Relaxed structures from a DFT study of Cl on S's site in ZnS (F-43m)

They can include metastable forms and reference structures, such as a clean host or a free molecule. Learned potentials proposed many of the starting structures, and made any amorphous part.

A periodic cell (ClS127Zn128, charge +1), relaxed in HSE06:
256
Lattice="-10.8506 10.8506 10.8506 10.8506 -10.8506 10.8506 10.8506 10.8506 -10.8506" pbc="T T T"
Zn 10.85 10.848 -10.85
S 9.494 9.495 -9.494
Zn 10.85 8.141 -8.138
Zn 8.137 10.848 -8.138
S 9.495 6.784 -6.78
S 6.782 9.493 -6.782
S 9.492 12.205 -6.78
S 6.778 14.917 -6.779
Zn 5.424 5.428 -5.424
Zn 10.851 5.433 -5.422
Zn 8.138 8.14 -5.424
Zn 13.559 8.139 -5.428
Zn 10.85 10.849 -5.424
Zn 5.428 10.85 -5.428
Zn 8.136 13.556 -5.423
Zn 5.422 16.273 -5.422
S 4.07 4.068 -4.07
S 9.499 4.073 -4.065
S 14.92 4.07 -4.067
S 6.783 6.78 -4.07
S 12.208 6.784 -4.067
S 4.072 9.489 -4.072
S 9.494 9.494 -4.068
S 6.779 12.205 -4.067
S 4.067 14.918 -4.067
Zn 5.424 2.714 -2.71
Zn 10.851 2.715 -2.705
Zn 2.715 5.423 -2.715
Zn 8.138 5.429 -2.709
Zn 13.56 5.424 -2.713
Zn 5.432 8.137 -2.714
Zn 10.848 8.139 -2.713
Zn 2.731 10.855 -2.731
Zn 8.14 10.85 -2.713
Zn 5.427 13.564 -2.713
Zn 2.713 16.279 -2.713
S 9.495 1.357 -1.354
S 14.92 1.358 -1.354
S 1.358 4.067 -1.358
S 6.783 4.068 -1.358
S 12.208 4.07 -1.354
S 4.071 6.78 -1.358
S 9.495 6.782 -1.355
S 1.364 9.48 -1.365
S 6.783 9.493 -1.357
S 4.067 12.206 -1.354
S 1.354 14.919 -1.354
S 6.779 14.918 -1.354
S 4.067 17.631 -1.354
Zn 0.138 10.991 -0.139
Zn 5.424 0 0.003
Zn 10.85 0 0.003
Zn 16.275 -0.002 0.001
Zn 2.714 2.706 0
Zn 8.138 2.713 0.003
Zn 13.559 2.709 0.001
Zn 18.984 2.7 -0.004
Zn -0.001 5.396 0.002
Zn 5.432 5.423 -0.001
Zn 10.848 5.425 0.001
Zn 16.256 5.406 -0.004
Zn 2.742 8.14 0.001
Zn 8.14 8.138 0.001
Zn 13.55 8.134 -0.004
Zn 5.437 10.855 -0.004
Zn 10.847 10.851 0.001
Zn 2.731 13.583 -0.004
Zn 0.004 16.289 -0.004
S 1.365 6.773 1.342
S 4.068 -1.356 1.357
S 9.494 -1.356 1.357
S 14.919 -1.356 1.357
S 1.357 1.355 1.356
S 6.782 1.356 1.356
S 12.206 1.356 1.358
S 17.631 1.355 1.358
S -1.357 4.059 1.357
S 4.072 4.065 1.352
S 9.494 4.069 1.357
S 14.915 4.065 1.362
S 6.783 6.781 1.356
S 12.205 6.781 1.358
Cl -1.357 9.494 1.356
S 4.079 9.495 1.357
S 9.494 9.494 1.357
S 1.365 12.216 1.372
S 6.783 12.208 1.358
S -1.357 14.93 1.357
S 4.072 14.924 1.362
S 1.357 17.634 1.358
Zn 5.424 -2.712 2.711
Zn 10.85 -2.712 2.71
Zn 16.275 -2.711 2.713
Zn 2.713 -0.002 2.713
Zn 8.138 0 2.71
Zn 13.563 0 2.711
Zn 0.004 2.701 2.718
Zn 5.428 2.71 2.713
Zn 10.85 2.713 2.711
Zn 16.273 2.706 2.714
Zn -2.712 5.395 2.712
Zn 2.731 5.407 2.718
Zn 8.139 5.425 2.713
Zn 13.555 5.423 2.714
Zn 5.437 8.134 2.717
Zn 10.847 8.138 2.713
Zn 2.742 10.85 2.712
Zn 8.14 10.851 2.713
Zn -0.002 13.594 2.712
Zn 5.432 13.566 2.714
Zn -2.718 16.289 2.718
Zn 2.714 16.283 2.714
Zn 0.139 7.999 2.853
Zn -2.854 10.991 2.854
S 4.07 -4.067 4.071
S 9.495 -4.07 4.068
S 1.355 -1.355 4.069
S 6.78 -1.355 4.068
S 12.207 -1.357 4.068
S 4.067 1.359 4.068
S 9.493 1.358 4.068
S 14.918 1.354 4.071
S 1.354 4.071 4.068
S 6.779 4.071 4.068
S 12.204 4.068 4.072
S -1.372 6.773 4.078
S 4.067 6.784 4.068
S 9.493 6.782 4.069
S 14.916 6.779 4.072
S -4.079 9.479 4.079
S 1.364 9.51 4.078
S 6.783 9.496 4.071
S 12.205 9.493 4.071
S -1.342 12.216 4.078
S 4.071 12.21 4.072
S -4.068 14.918 4.068
S 1.358 14.923 4.072
Zn 8.133 -2.717 5.413
Zn 13.565 -2.714 5.419
Zn 5.423 0.001 5.419
Zn 10.854 0.004 5.413
Zn 2.713 2.711 5.427
Zn 8.136 2.715 5.419
Zn 13.564 2.714 5.424
Zn 0.004 5.406 5.445
Zn 5.427 5.425 5.427
Zn 10.85 5.429 5.422
Zn 2.731 8.134 5.445
Zn 8.139 8.139 5.426
Zn 13.556 8.137 5.428
Zn -5.445 10.855 5.445
Zn 5.432 10.852 5.428
Zn 10.848 10.85 5.427
Zn -2.717 13.582 5.445
Zn 2.715 13.566 5.429
Zn 8.138 13.56 5.423
Zn 5.423 16.275 5.423
Zn -2.712 8.139 5.456
Zn -0.002 10.85 5.456
S 6.783 -4.067 6.783
S 12.209 -4.071 6.78
S 4.065 -1.351 6.778
S 9.494 -1.356 6.772
S 1.354 1.358 6.781
S 6.779 1.359 6.779
S 12.205 1.355 6.783
S -1.362 4.065 6.786
S 4.067 4.071 6.781
S 9.488 4.073 6.778
S -4.072 6.779 6.785
S 1.354 6.783 6.781
S 6.779 6.784 6.781
S 12.204 6.78 6.784
S -6.786 9.489 6.786
S -1.357 9.494 6.792
S 4.072 9.5 6.786
S 9.494 9.495 6.782
S -4.068 12.206 6.781
S 1.358 12.21 6.785
S 6.783 12.209 6.784
Zn 8.133 -5.444 8.119
Zn 5.405 -2.717 8.119
Zn 10.849 -2.711 8.108
Zn 2.705 0.001 8.136
Zn 8.139 -0.001 8.108
Zn -0.001 2.709 8.142
Zn 5.422 2.716 8.135
Zn 10.855 2.733 8.119
Zn -2.714 5.423 8.146
Zn 2.713 5.424 8.141
Zn 8.136 5.433 8.136
Zn -5.428 8.137 8.146
Zn 5.428 8.139 8.142
Zn 10.85 8.14 8.138
Zn 8.138 10.849 8.138
Zn -8.142 10.851 8.142
Zn 2.714 10.852 8.146
Zn 5.424 13.561 8.137
Zn 0.004 8.134 8.151
Zn -2.718 10.855 8.151
S 9.495 -9.496 9.494
S 6.783 -6.78 9.496
S 4.07 -4.067 9.496
S 9.509 -4.077 9.486
S 1.354 -1.355 9.494
S 6.772 -1.341 9.486
S -1.358 1.356 9.495
S 4.066 1.359 9.492
S 9.479 1.366 9.486
S 1.354 4.07 9.493
S 6.779 4.072 9.492
S -1.358 6.781 9.497
S 4.067 6.784 9.493
S 9.493 6.784 9.494
S -9.495 9.493 9.495
S -4.071 9.493 9.497
S 1.357 9.496 9.497
S 6.782 9.496 9.495
S -6.781 12.205 9.493
Zn 7.999 -2.85 10.713
Zn 5.394 -0.001 10.852
Zn -2.711 2.713 10.852
Zn 2.705 2.715 10.85
Zn 8.139 2.743 10.853
Zn -5.423 5.429 10.852
Zn -0.001 5.425 10.853
Zn 5.423 5.433 10.85
Zn -8.138 8.14 10.852
Zn -2.713 8.138 10.854
Zn 2.713 8.138 10.853
Zn 8.137 8.141 10.852
S 6.773 -4.077 12.222
S 4.058 -1.356 12.208
S 1.354 1.357 12.206
S 6.772 1.365 12.192
S -1.357 4.069 12.207
S 4.065 4.073 12.202
S -4.069 6.782 12.208
S 1.355 6.782 12.206
S 6.78 6.783 12.206
Zn 5.395 -2.712 13.562
Zn 2.7 0.004 13.568
Zn -0.003 2.713 13.563
Zn 5.405 2.732 13.569
Zn -2.713 5.425 13.562
Zn 2.709 5.429 13.563
S -1.356 1.356 14.92
S 4.07 1.355 14.919
S -4.068 4.071 14.922
S 1.358 4.068 14.918
S 4.07 6.78 14.918
Zn 2.71 2.714 16.278
Zn 0.001 5.423 16.269
S 1.358 1.355 17.631
S -1.352 4.065 17.629
Zn 0.001 2.706 18.987

A periodic cell (ClS127Zn128, charge +1), relaxed in DD-r2SCAN (18.4% exact exchange):
256
Lattice="-10.7866 10.7866 10.7866 10.7866 -10.7866 10.7866 10.7866 10.7866 -10.7866" pbc="T T T"
S 9.438 9.438 -9.438
Zn 10.786 8.093 -8.09
Zn 8.089 10.784 -8.09
S 9.439 6.743 -6.74
S 6.741 9.437 -6.742
S 9.436 12.133 -6.74
S 6.738 14.829 -6.739
Zn 5.392 5.395 -5.393
Zn 10.787 5.401 -5.391
Zn 8.09 8.092 -5.393
Zn 13.48 8.091 -5.396
Zn 5.396 10.786 -5.396
Zn 10.785 10.785 -5.393
Zn 8.088 13.476 -5.391
Zn 5.389 16.176 -5.39
S 9.443 4.048 -4.042
S 14.833 4.047 -4.043
S 6.743 6.739 -4.047
S 12.137 6.744 -4.043
S 4.048 9.433 -4.048
S 9.438 9.438 -4.045
S 6.739 12.133 -4.043
S 4.042 14.83 -4.043
Zn 5.392 2.697 -2.695
Zn 10.787 2.699 -2.689
Zn 16.179 2.695 -2.697
Zn 2.699 5.39 -2.7
Zn 8.09 5.396 -2.694
Zn 13.481 5.393 -2.697
Zn 5.4 8.089 -2.699
Zn 10.784 8.09 -2.697
Zn 2.714 10.79 -2.714
Zn 8.091 10.786 -2.697
Zn 5.394 13.484 -2.697
Zn 2.696 16.182 -2.697
S 1.35 4.042 -1.351
S 6.743 4.043 -1.35
S 4.047 6.739 -1.351
S 1.355 9.422 -1.355
S 9.439 1.349 -1.347
S 14.833 1.351 -1.346
S 12.137 4.047 -1.346
S 9.439 6.742 -1.348
S 6.743 9.437 -1.349
S 4.042 12.133 -1.346
S 1.345 14.829 -1.346
S 6.739 14.83 -1.346
S 4.043 17.526 -1.346
Zn 0.134 10.921 -0.135
Zn 5.392 0 0.002
Zn 10.786 0 0.003
Zn 16.179 -0.002 0.001
Zn 2.698 2.689 -0.001
Zn 8.09 2.697 0.002
Zn 13.48 2.694 0.001
Zn 18.872 2.684 -0.004
Zn -0.001 5.363 0.001
Zn 5.4 5.391 -0.001
Zn 10.784 5.393 0.001
Zn 16.162 5.376 -0.003
Zn 2.726 8.091 0.001
Zn 8.092 8.09 0
Zn 13.47 8.086 -0.004
Zn 5.405 10.791 -0.004
Zn 10.783 10.787 0
Zn 2.714 13.501 -0.003
Zn 0.003 16.192 -0.004
Zn -0.001 21.571 0
S 4.044 -1.348 1.349
S 9.438 -1.348 1.349
S 14.831 -1.348 1.349
S 1.349 1.347 1.347
S 6.741 1.348 1.347
S 12.134 1.348 1.35
S 17.527 1.347 1.35
S -1.349 4.035 1.349
S 4.047 4.042 1.343
S 9.438 4.045 1.349
S 1.355 6.735 1.333
S 6.743 6.741 1.347
S 12.133 6.741 1.35
Cl -1.349 9.439 1.349
S 4.054 9.438 1.349
S 9.438 9.438 1.349
S 6.743 12.136 1.35
S -1.349 14.841 1.349
S 1.349 17.53 1.35
S 14.828 4.042 1.354
S 1.355 12.142 1.364
S 4.047 14.835 1.354
Zn 5.392 -2.696 2.695
Zn 16.179 -2.695 2.696
Zn 2.697 -0.002 2.696
Zn 8.089 0 2.694
Zn 13.483 0 2.695
Zn 0.003 2.684 2.701
Zn 5.396 2.694 2.696
Zn 10.785 2.697 2.695
Zn 16.177 2.689 2.698
Zn -2.696 5.363 2.696
Zn 2.714 5.376 2.7
Zn 8.091 5.393 2.696
Zn 13.475 5.391 2.698
Zn 5.405 8.086 2.701
Zn 10.783 8.09 2.697
Zn 2.726 10.786 2.696
Zn 8.092 10.787 2.697
Zn -0.001 13.513 2.696
Zn 5.4 13.486 2.698
Zn -2.701 16.192 2.701
Zn 2.698 16.187 2.698
Zn 0.134 7.955 2.832
Zn -2.832 10.921 2.832
S 4.046 -4.043 4.047
S 1.347 -1.347 4.045
S 6.74 -1.347 4.044
S 12.135 -1.35 4.044
S 9.436 1.349 4.044
S 14.829 1.346 4.047
S 4.043 1.351 4.043
S 1.345 4.047 4.043
S 6.739 4.047 4.043
S 12.132 4.043 4.048
S 4.042 6.744 4.043
S 9.437 6.742 4.045
S 14.828 6.739 4.048
S 6.743 9.44 4.046
S 12.133 9.437 4.046
S 4.047 12.138 4.048
S -4.043 14.829 4.043
S 1.35 14.834 4.048
S -1.365 6.735 4.052
S -4.053 9.422 4.052
S 1.355 9.454 4.052
S -1.333 12.142 4.052
Zn 5.392 -5.394 5.392
Zn 8.085 -2.701 5.381
Zn 13.485 -2.698 5.386
Zn 5.39 0.001 5.386
Zn 10.79 0.004 5.381
Zn 2.696 2.695 5.394
Zn 8.088 2.699 5.386
Zn 13.483 2.697 5.392
Zn 0.003 5.376 5.411
Zn 5.394 5.393 5.394
Zn 10.785 5.396 5.391
Zn -2.697 8.091 5.424
Zn 2.714 8.087 5.411
Zn 8.091 8.09 5.394
Zn 13.475 8.089 5.396
Zn -5.412 10.79 5.411
Zn -0.001 10.786 5.424
Zn 5.4 10.788 5.396
Zn 10.784 10.786 5.394
Zn -2.701 13.501 5.411
Zn 2.699 13.487 5.397
Zn 8.09 13.48 5.391
S 6.743 -4.043 6.744
S 12.137 -4.048 6.739
S 4.041 -1.343 6.739
S 9.438 -1.348 6.732
S 12.132 1.346 6.744
S 1.346 1.351 6.74
S 6.738 1.351 6.739
S -1.354 4.042 6.745
S 4.042 4.047 6.74
S 9.432 4.048 6.739
S -4.048 6.739 6.745
S 1.345 6.744 6.74
S 6.739 6.744 6.74
S 12.132 6.739 6.744
S -6.745 9.433 6.745
S 4.047 9.444 6.745
S 9.438 9.438 6.742
S -4.043 12.133 6.74
S 1.35 12.138 6.745
S 6.743 12.137 6.744
S -6.74 14.83 6.74
S -1.349 9.438 6.752
Zn 8.086 -5.411 8.073
Zn 5.375 -2.7 8.073
Zn 10.785 -2.696 8.06
Zn 2.689 0.001 8.088
Zn 8.09 -0.001 8.06
Zn -0.001 2.694 8.093
Zn 5.389 2.7 8.087
Zn 10.789 2.714 8.073
Zn -2.699 5.391 8.097
Zn 2.696 5.393 8.092
Zn 8.088 5.401 8.088
Zn -5.396 8.089 8.097
Zn 0.003 8.086 8.102
Zn 5.396 8.091 8.093
Zn 10.785 8.092 8.09
Zn -8.094 10.786 8.093
Zn -2.701 10.791 8.102
Zn 2.698 10.788 8.097
Zn 8.09 10.785 8.09
S 6.743 -6.739 9.441
S 9.454 -4.052 9.432
S 4.047 -4.043 9.441
S 1.346 -1.347 9.437
S 6.734 -1.332 9.432
S -1.35 1.348 9.439
S 4.041 1.351 9.436
S 9.422 1.355 9.432
S 1.346 4.047 9.436
S 6.738 4.048 9.436
S -1.35 6.741 9.44
S 4.043 6.744 9.436
S 9.436 6.743 9.437
S -9.439 9.437 9.439
S -4.047 9.437 9.44
S 1.349 9.44 9.44
S 6.741 9.439 9.439
S -6.741 12.133 9.436
Zn 7.955 -2.831 10.652
Zn 5.363 -0.001 10.788
Zn -2.695 2.697 10.787
Zn 2.689 2.699 10.786
Zn 8.09 2.727 10.788
Zn -5.391 5.396 10.788
Zn -0.001 5.393 10.789
Zn 5.39 5.401 10.786
Zn -8.09 8.092 10.787
Zn -2.697 8.09 10.79
Zn 2.696 8.091 10.789
Zn 8.089 8.093 10.787
S 4.035 -1.348 12.135
S 1.346 1.349 12.134
S 6.734 1.355 12.119
S -1.349 4.045 12.135
S 4.041 4.048 12.13
S -4.045 6.742 12.136
S 1.347 6.742 12.134
S 6.74 6.743 12.134
S 6.734 -4.052 12.151
Zn 5.363 -2.696 13.483
Zn 2.684 0.004 13.487
Zn -0.003 2.697 13.483
Zn 5.375 2.714 13.487
Zn -2.697 5.393 13.482
Zn 2.693 5.396 13.483
Zn -0.001 8.09 13.481
S -1.348 1.348 14.831
S 4.047 1.346 14.83
S -4.044 4.047 14.834
S 1.35 4.043 14.83
S -1.348 6.741 14.83
S 4.046 6.739 14.83
Zn 2.694 2.697 16.181
Zn 0.001 5.391 16.173
S 1.35 1.346 17.527
S -1.344 4.042 17.525
Zn 0.001 2.69 18.874
S -1.348 1.347 20.224

A periodic cell (ClS127Zn128, charge +1), relaxed in r2SCAN:
256
Lattice="-10.7804 10.7804 10.7804 10.7804 -10.7804 10.7804 10.7804 10.7804 -10.7804" pbc="T T T"
S 9.432 9.433 -9.433
Zn 10.78 8.088 -8.085
Zn 8.085 10.778 -8.085
S 9.434 6.74 -6.737
S 6.737 9.432 -6.738
S 9.431 12.126 -6.737
S 6.734 14.82 -6.735
Zn 5.389 5.392 -5.389
Zn 10.781 5.397 -5.388
Zn 8.085 8.087 -5.389
Zn 13.472 8.086 -5.393
Zn 5.393 10.78 -5.393
Zn 10.779 10.778 -5.389
Zn 8.084 13.469 -5.388
Zn 5.386 16.167 -5.387
S 9.437 4.046 -4.039
S 14.824 4.044 -4.041
S 6.739 6.736 -4.044
S 12.129 6.74 -4.041
S 4.045 9.428 -4.046
S 9.432 9.433 -4.042
S 6.735 12.126 -4.041
S 4.04 14.821 -4.041
Zn 5.389 2.696 -2.693
Zn 10.781 2.697 -2.688
Zn 2.698 5.387 -2.698
Zn 8.085 5.393 -2.692
Zn 13.473 5.39 -2.696
Zn 5.397 8.084 -2.697
Zn 10.778 8.086 -2.695
Zn 2.712 10.784 -2.712
Zn 8.087 10.78 -2.695
Zn 5.391 13.476 -2.696
Zn 2.695 16.173 -2.696
S 1.35 4.04 -1.35
S 4.045 6.735 -1.35
S 1.355 9.416 -1.355
S 9.434 1.349 -1.346
S 14.824 1.35 -1.345
S 6.739 4.041 -1.349
S 12.129 4.044 -1.345
S 9.433 6.738 -1.347
S 6.739 9.432 -1.348
S 4.04 12.126 -1.345
S 1.345 14.821 -1.345
S 6.735 14.822 -1.345
S 4.04 17.516 -1.345
Zn 0.136 10.917 -0.136
Zn 5.389 0 0.002
Zn 10.78 0 0.003
Zn 16.169 -0.002 0.001
Zn 2.697 2.688 -0.001
Zn 8.085 2.696 0.002
Zn 13.472 2.692 0.001
Zn 18.861 2.683 -0.004
Zn -0.002 5.36 0.001
Zn 5.397 5.388 -0.001
Zn 10.778 5.39 0.001
Zn 16.153 5.373 -0.004
Zn 2.725 8.086 0.001
Zn 8.087 8.085 0
Zn 13.463 8.081 -0.004
Zn 5.402 10.785 -0.004
Zn 10.777 10.78 0
Zn 2.712 13.493 -0.004
Zn 0.004 16.183 -0.004
Zn -0.001 21.558 0
S 4.042 -1.348 1.348
S 9.432 -1.348 1.348
S 14.822 -1.348 1.348
S 1.348 1.346 1.347
S 6.737 1.347 1.347
S 12.127 1.347 1.349
S 17.517 1.346 1.349
S -1.348 4.032 1.348
S 4.045 4.039 1.343
S 9.432 4.043 1.348
S 1.355 6.73 1.331
S 6.739 6.737 1.347
S 12.126 6.737 1.349
Cl -1.348 9.433 1.348
S 4.052 9.433 1.348
S 9.432 9.433 1.348
S 6.739 12.129 1.349
S -1.348 14.834 1.348
S 1.348 17.52 1.349
S 14.819 4.04 1.353
S 1.355 12.136 1.364
S 4.045 14.826 1.353
Zn 5.389 -2.695 2.693
Zn 16.169 -2.693 2.695
Zn 2.695 -0.002 2.695
Zn 8.085 0 2.693
Zn 13.475 0 2.693
Zn 0.004 2.683 2.699
Zn 5.393 2.692 2.695
Zn 10.779 2.696 2.693
Zn 16.168 2.688 2.696
Zn -2.695 5.36 2.694
Zn 2.712 5.373 2.699
Zn 8.087 5.39 2.695
Zn 13.468 5.388 2.696
Zn 5.402 8.081 2.699
Zn 10.777 8.085 2.695
Zn 2.725 10.779 2.694
Zn 8.087 10.78 2.695
Zn -0.002 13.506 2.694
Zn 5.397 13.478 2.696
Zn -2.7 16.183 2.699
Zn 2.697 16.178 2.696
Zn 0.136 7.949 2.832
Zn -2.833 10.917 2.832
S 4.044 -4.041 4.045
S 1.347 -1.347 4.043
S 6.736 -1.346 4.041
S 12.128 -1.349 4.041
S 4.04 1.35 4.041
S 9.431 1.349 4.041
S 14.821 1.346 4.045
S 1.345 4.044 4.041
S 6.735 4.044 4.041
S 12.125 4.041 4.045
S 4.04 6.74 4.041
S 9.431 6.738 4.043
S 14.819 6.735 4.046
S 6.739 9.434 4.044
S 12.126 9.432 4.044
S 4.045 12.131 4.046
S -4.041 14.821 4.041
S 1.35 14.826 4.046
S -1.365 6.73 4.051
S -4.051 9.416 4.051
S 1.355 9.449 4.051
S -1.332 12.136 4.051
Zn 8.081 -2.699 5.378
Zn 13.477 -2.696 5.383
Zn 5.387 0.001 5.383
Zn 10.784 0.004 5.378
Zn 2.695 2.693 5.391
Zn 8.084 2.697 5.383
Zn 13.476 2.696 5.389
Zn 0.003 5.373 5.408
Zn 5.391 5.39 5.391
Zn 10.779 5.393 5.388
Zn -2.695 8.086 5.421
Zn 2.712 8.082 5.408
Zn 8.087 8.086 5.391
Zn 13.468 8.084 5.393
Zn -5.408 10.784 5.408
Zn -0.002 10.779 5.421
Zn 5.397 10.782 5.393
Zn 10.778 10.78 5.391
Zn -2.7 13.493 5.408
Zn 2.698 13.479 5.394
Zn 8.085 13.473 5.388
S 6.739 -4.041 6.74
S 12.13 -4.045 6.735
S 4.039 -1.342 6.735
S 9.432 -1.348 6.728
S 1.345 1.35 6.736
S 12.125 1.346 6.74
S 6.734 1.35 6.735
S -1.353 4.039 6.741
S 4.04 4.044 6.736
S 9.427 4.046 6.735
S -4.046 6.735 6.741
S 1.345 6.74 6.736
S 6.735 6.74 6.736
S 12.125 6.736 6.74
S -6.742 9.428 6.741
S -1.348 9.433 6.748
S 4.045 9.438 6.741
S 9.432 9.433 6.738
S -4.041 12.126 6.736
S 1.35 12.131 6.741
S 6.739 12.13 6.74
S -6.737 14.821 6.736
Zn 8.081 -5.407 8.068
Zn 5.372 -2.699 8.068
Zn 10.779 -2.694 8.055
Zn 2.687 0.001 8.083
Zn 8.086 -0.001 8.055
Zn -0.001 2.692 8.088
Zn 5.386 2.698 8.082
Zn 10.784 2.712 8.068
Zn -2.697 5.388 8.093
Zn 2.695 5.39 8.087
Zn 8.084 5.397 8.083
Zn -5.393 8.084 8.093
Zn 0.003 8.081 8.098
Zn 5.392 8.086 8.088
Zn 10.779 8.087 8.085
Zn -8.089 10.78 8.089
Zn -2.7 10.785 8.098
Zn 2.697 10.781 8.093
Zn 8.085 10.778 8.085
Zn 5.389 13.474 8.085
S 6.739 -6.736 9.435
S 9.449 -4.05 9.425
S 4.044 -4.041 9.435
S 1.345 -1.346 9.432
S 6.729 -1.331 9.425
S -1.349 1.347 9.433
S 4.039 1.35 9.43
S 9.416 1.355 9.425
S 1.345 4.044 9.431
S 6.734 4.046 9.43
S -1.349 6.737 9.435
S 4.04 6.74 9.431
S 9.431 6.74 9.432
S -9.434 9.432 9.433
S -4.044 9.432 9.435
S 1.348 9.434 9.435
S 6.737 9.434 9.433
S -6.737 12.126 9.431
Zn 7.949 -2.831 10.645
Zn 5.359 -0.001 10.782
Zn -2.694 2.696 10.781
Zn 2.687 2.697 10.78
Zn 8.086 2.725 10.782
Zn -5.388 5.393 10.781
Zn -0.001 5.39 10.783
Zn 5.387 5.397 10.78
Zn -8.085 8.087 10.781
Zn -2.696 8.085 10.783
Zn 2.695 8.086 10.783
Zn 8.085 8.088 10.781
S 6.729 -4.05 12.145
S 4.032 -1.348 12.128
S 1.345 1.349 12.127
S 6.729 1.355 12.112
S -1.348 4.043 12.128
S 4.039 4.046 12.123
S -4.043 6.738 12.129
S 1.347 6.738 12.127
S 6.736 6.74 12.127
Zn 5.359 -2.694 13.475
Zn 2.682 0.004 13.48
Zn -0.003 2.696 13.475
Zn 5.372 2.713 13.48
Zn -2.695 5.39 13.474
Zn 2.692 5.393 13.475
Zn -0.001 8.085 13.473
S -1.347 1.347 14.823
S 4.044 1.346 14.821
S -4.041 4.044 14.825
S 1.349 4.041 14.821
S -1.347 6.737 14.822
S 4.044 6.736 14.821
Zn 2.693 2.696 16.172
Zn -5.392 5.39 16.169
Zn 0 5.388 16.164
S 1.349 1.346 17.517
S -1.343 4.04 17.515
Zn 0 2.688 18.864
S -1.347 1.346 20.212
